Computed properties of SnBiTe3 (P-31m)

This crystal was derived from GeBiTe3 (P-31m; itself a constructed crystal) by replacing Ge by Sn.

Structure relaxed by r2SCAN+D3(BJ) in the program VASP. Also run on that structure: the hybrid HSE06+D3(BJ) (VASP) and mTASK (VASP). Relaxed separately: rev-vdW-DF2 (VASP).

Computing times, on virtual CPUs of a shared Intel Xeon server
Method | k-points | One run
r2SCAN+D3(BJ) (VASP) | 5×5×4 | not given
r2SCAN+D3(BJ) (GPAW) | 5×5×4 | 8.8 min on 8 CPUs
rev-vdW-DF2 (VASP) | 5×5×4 | not given
r2SCAN (VASP) | 5×5×4 | not given
mTASK (VASP) | 5×5×4 | not given
HSE06+D3(BJ) (VASP) | 3×3×3 | not given
One run is the wall time to compute the 10-atom cell from scratch, at fixed geometry with those k-points, plus any analysis of its bands, orbitals and charges, which differs between methods.

Spin-orbit coupling is left out of the properties listed below, though the crystal holds Bi and Te. mTASK is a more strongly nonlocal form of the meta-GGA TASK, made for the gaps of low-dimensional materials.

{"space_group": "P-31m (No. 162)", "abc_angstrom": [7.503, 7.503, 7.419], "angles": [90, 90, 120], "sites": [["Sn", "2e", 0, 0, 0.1842], ["Te", "6k", 0, 0.3563, 0.2792], ["Bi", "2c", 0.3333, 0.6667, 0]]}

Bi has 6 Te at 3.19 Å.

Method | Band gap (eV) | Formation energy (eV/atom) | Volume per atom (Å³)
r2SCAN+D3(BJ) | 0.28 | −0.205 | 36.17
HSE06+D3(BJ) | 0.46 | n/a | n/a
rev-vdW-DF2 | 0.00 | −0.152 | 35.88
mTASK | 0.67 | n/a | n/a

The r2SCAN+D3(BJ) gap is so narrow that the bands may be crossed or inverted.